Relaxed point defects in BaMg2O3 (Immm)

Each is one defect in a periodic cell, named by the atoms that it adds and removes. Nearby atoms may have rearranged, and its site needn't be the most stable one. Unless it was free, the lattice is the bulk crystal's, which may come from another functional.

One interstitial Be atom (Ba9BeMg18O27, charge +2), loosely relaxed in r2SCAN:
55
Lattice="5.3898 6.262 5.2897 -5.3898 6.262 5.2897 5.3898 -6.262 5.2897" pbc="T T T"
Mg 1.797 2.075 2.014
Mg -1.728 2.116 2.064
O 1.797 0.006 2.302
O 0.045 2.078 3.073
Ba 1.796 1.663 5.229
O 3.669 -4.116 5.311
Ba 5.397 -2.097 5.326
O 3.666 -0.078 5.311
O 0.424 4.165 5.4
O 3.171 4.165 5.401
Be 1.796 4.164 6.12
Mg 7.187 -0.007 7.302
Mg 7.187 4.165 7.309
Mg 3.662 -0.048 7.354
Mg -0.153 4.165 7.36
Mg 3.749 4.165 7.359
Mg -0.069 8.377 7.353
O 7.187 -2.097 7.487
O -0.042 2.074 7.591
O 3.636 2.074 7.59
O 7.187 2.061 7.591
O -0.042 6.255 7.59
O 3.636 6.256 7.588
O 3.669 -2.097 7.701
O 1.798 4.166 7.714
O 1.796 -0.028 8.176
O 1.796 8.354 8.176
O -1.849 4.165 8.305
O 5.444 4.165 8.306
O 5.436 -0.01 8.362
O -1.841 8.34 8.362
Mg 1.797 2.012 8.461
Mg 1.797 6.316 8.46
Mg 5.508 -2.097 8.606
Mg -1.794 2.098 8.55
Mg 5.387 2.098 8.55
Mg -1.793 6.232 8.55
Mg 5.387 6.232 8.55
Ba 7.186 0.407 10.519
O 1.797 2.064 10.5
O 1.799 6.262 10.499
Ba 0.007 0.02 10.556
Ba 3.587 0.021 10.555
O 5.315 2.147 10.6
Ba 3.589 4.164 10.615
Ba 7.187 4.161 10.633
O 5.318 6.183 10.601
Ba 0.008 8.309 10.555
Ba 3.586 8.309 10.556
O 1.796 10.426 10.579
Mg 5.321 6.213 12.643
O 5.315 4.165 12.991
O 3.549 6.251 13.651
Mg 7.187 4.163 13.847
Mg 3.476 4.165 13.898

One interstitial Be atom (Ba9BeMg18O27), relaxed in r2SCAN:
55
Lattice="5.3898 6.262 5.2897 -5.3898 6.262 5.2897 5.3898 -6.262 5.2897" pbc="T T T"
Mg 1.814 -2.08 2
Mg -1.797 2.107 1.996
Mg 1.779 2.079 1.989
O 1.774 -0.003 2.307
O -0.014 2.079 2.942
Ba 1.452 1.961 5.171
Ba 1.803 -2.078 5.27
O 3.592 -0.134 5.255
O -3.573 4.223 5.268
O -0.022 4.222 5.269
Ba -1.798 6.264 5.301
O 3.593 4.114 5.481
Be 3.592 2.706 6.015
Mg 3.593 -0.023 7.227
Mg 7.207 -0.034 7.331
Mg -0.02 4.182 7.291
Mg 0.017 8.342 7.277
O 3.592 2.221 7.46
Mg 3.592 4.363 7.518
O 3.593 -2.085 7.576
O 7.175 -2.09 7.639
O -0.026 2.067 7.571
O 7.21 2.067 7.57
O 0.021 6.259 7.596
O 3.592 6.301 7.608
O -1.797 8.348 8.132
O 1.832 0.045 8.226
O 5.353 0.045 8.226
O -1.798 4.172 8.249
O 1.81 8.341 8.231
O 1.783 4.173 8.294
O 5.402 4.174 8.292
Mg 1.822 -2.06 8.542
Mg 5.363 -2.06 8.542
Mg 1.753 2.099 8.526
Mg 5.432 2.1 8.526
Mg 1.801 6.242 8.556
Mg 5.384 6.242 8.556
Mg -1.797 6.291 8.558
O 1.77 2.064 10.543
O 5.415 2.061 10.542
Ba 0.344 8.222 10.459
Ba 3.591 8.336 10.545
Ba 0.016 0 10.577
Ba 7.169 0.001 10.577
O 8.983 2.069 10.565
Ba -0.013 4.185 10.559
O 1.862 6.153 10.583
O 5.324 6.155 10.583
Ba 3.599 4.127 10.687
Mg 5.367 6.228 12.62
O 5.399 4.172 12.931
O 3.592 6.203 13.653
Mg 3.592 8.348 13.841
Mg 3.592 4.09 13.891

One interstitial Be atom (Ba9BeMg18O27, charge +1, atomic moments summing to 0.7 μB), loosely relaxed in r2SCAN:
55
Lattice="5.3898 6.262 5.2897 -5.3898 6.262 5.2897 5.3898 -6.262 5.2897" pbc="T T T"
Mg 1.802 -2.079 2.004
Mg -1.797 2.107 1.998
Mg 1.784 2.08 1.991
O 1.773 0.001 2.315
O -0.016 2.08 2.955
Ba 1.467 1.928 5.127
Ba 1.806 -2.092 5.266
O 3.592 -0.071 5.26
Ba -1.796 2.101 5.273
O -3.592 4.201 5.267
O -0.002 4.201 5.268
Ba -1.798 6.254 5.294
O 3.591 4.087 5.484
Be 3.592 2.72 6.07
Mg 3.593 -0.03 7.242
Mg 7.21 -0.036 7.331
Mg -0.007 4.183 7.294
Mg 0.012 8.342 7.28
O -0.025 2.068 7.548
O 7.21 2.068 7.547
O 3.592 2.208 7.477
Mg 3.592 4.372 7.531
O 3.593 -2.085 7.573
O 7.178 -2.094 7.634
O 0.022 6.263 7.603
O 3.592 6.304 7.592
O 1.825 0.043 8.227
O 5.36 0.043 8.227
O -1.797 4.171 8.246
O -1.797 8.348 8.182
O 1.811 8.342 8.245
O 1.786 4.171 8.302
O 5.398 4.17 8.301
Mg 1.816 -2.056 8.536
Mg 5.369 -2.056 8.536
Mg 1.746 2.096 8.527
Mg 5.439 2.097 8.526
Mg 1.809 6.236 8.544
Mg 5.375 6.236 8.544
Mg -1.798 6.279 8.548
Ba 0.327 8.19 10.417
O 1.78 2.063 10.546
O 5.405 2.062 10.545
Ba 0.016 0.019 10.573
Ba 7.17 0.021 10.573
O 8.983 2.078 10.563
Ba -0.013 4.17 10.555
O 1.867 6.176 10.577
O 5.319 6.176 10.578
Ba 3.595 4.127 10.69
Mg 5.365 6.227 12.621
O 5.397 4.168 12.923
O 3.592 6.208 13.654
Mg 3.592 8.349 13.836
Mg 3.592 4.102 13.883
